Computed properties of Sr2MgSbAs (Cmc21)

Sr2MgSbAs was derived from Sr2MgSb2 (Cmc21; itself a constructed crystal) by replacing 50% of the Sb by As in an ordered pattern.

How was it computed?
r2SCAN: meta-GGA DFT (our DFT code), gave the structure
HSE06: hybrid DFT (VASP), at the r2SCAN geometry
PBEsol: plane-wave DFT (our DFT code), relaxed for itself

Computing times, on virtual CPUs of a shared AMD EPYC server
Method | k-points | One run
r2SCAN (our DFT code) | 6×3×6 | 1.8 min on 1 CPU
PBEsol (our DFT code) | 6×3×6 | 62 s on 1 CPU
r2SCAN+rVV10 (VASP) | 6×3×6 | not given
HSE06 (VASP) | 3×2×3 | not given
DD-r2SCANH (VASP) | 3×2×3 | not given
One run is the wall time to compute the 10-atom cell from scratch, at fixed geometry with those k-points, plus any analysis of its bands, orbitals and charges, which differs between methods. One run of DD-r2SCANH (VASP) leaves out the run for its permittivity.

Spin-orbit coupling is left out of the properties listed below, though the crystal holds Sb.

Where are the atoms?
{"space_group": "Cmc21 (No. 36)", "abc_angstrom": [4.563, 17.117, 8.093], "angles": [90, 90, 90], "sites": [["Mg", "4a", 0, 0.597, 0.3499], ["Sr", "4a", 0, 0.0397, 0.0072], ["Sr", "4a", 0, 0.2126, 0.6459], ["As", "4a", 0, 0.1697, 0.2697], ["Sb", "4a", 0, 0.4337, 0.2095]]}

What does the calculation predict?
Property | Method and value
Band gap (eV) | r2SCAN gives 1.25, HSE06 gives 1.48, PBEsol gives 0.83
Formation energy (eV/atom) | r2SCAN gives −1.209, PBEsol gives −1.014
Volume per atom (Å³) | r2SCAN gives 31.61, PBEsol gives 30.59
Mean static permittivity | r2SCAN gives 14.1
Bulk modulus (GPa) | PBEsol gives 39
Harmonic-mean electron mass (m_e) | r2SCAN gives 0.342, PBEsol gives 0.303

In r2SCAN the gap is indirect; the valence edge is mainly Sb p; the conduction edge is mainly Sr d. AK13 in the program VASP disagrees on the band gap, giving 1.87 eV.

What is known of its stability?
At 0 K, r2SCAN finds no imaginary vibration at the zone centre.